Relaxed surfaces of MoO3 (R3c)

Miller indices refer to the conventional cell with roughly a = 5.3 Å, c = 13.3 Å. A slab's termination, or an adsorbate's site, needn't be the most stable one. Unless it was free, the lattice is the bulk crystal's, which may come from another functional.

A (21-31) slab (12 Mo and 36 O atoms), relaxed in r2SCAN+U with the first 20 atoms held:
48
Lattice="5.4151 0 0 -2.2544 11.6185 0 0 0 26.1712" pbc="T T F"
O 2.934 6.023 10.944
O 3.878 0.52 11.067
O 1.171 0.607 11.441
Mo 3.133 4.451 11.701
O -0.865 7.934 12.048
O 1.843 8.019 12.415
O 2.783 2.521 12.54
Mo 2.982 0.777 12.555
O 0.378 10.293 12.653
O 1.322 4.79 12.775
O 4.029 4.877 13.149
Mo 0.576 8.721 13.409
O 4.248 0.585 13.756
O 1.541 0.671 14.124
O 0.227 6.791 14.248
Mo 0.425 5.047 14.263
O 0.076 2.945 14.361
O -1.235 9.06 14.484
O 1.473 9.147 14.857
Mo 0.274 1.372 15.117
O 0.415 7.661 7.019
O 2.408 6.025 7.715
O 1.603 3.092 7.762
Mo 0.998 6.741 8.298
O -0.015 5.085 8.669
O -0.624 11.285 8.954
Mo 0.6 3.386 9.067
O -0.214 1.652 9.17
O -1.024 7.692 9.386
O 1.678 7.815 9.682
Mo 0.38 0.044 10.002
O 1.703 3.576 10.41
O 3.082 9.895 10.51
O 4.365 3.737 10.729
Mo 3.35 8.014 10.678
O 1.651 4.848 15.512
O 4.408 5.052 15.826
Mo 3.212 9.352 15.884
O 3.002 11.186 15.93
O 2.596 7.344 16.226
O 4.029 1.999 16.361
O 1.208 1.841 16.665
Mo 3.225 5.791 16.873
O -1.25 9.147 17.261
Mo 2.758 2.407 17.495
O 2.597 4.162 17.889
O 4.109 6.331 18.194
O 2.981 1.555 18.922
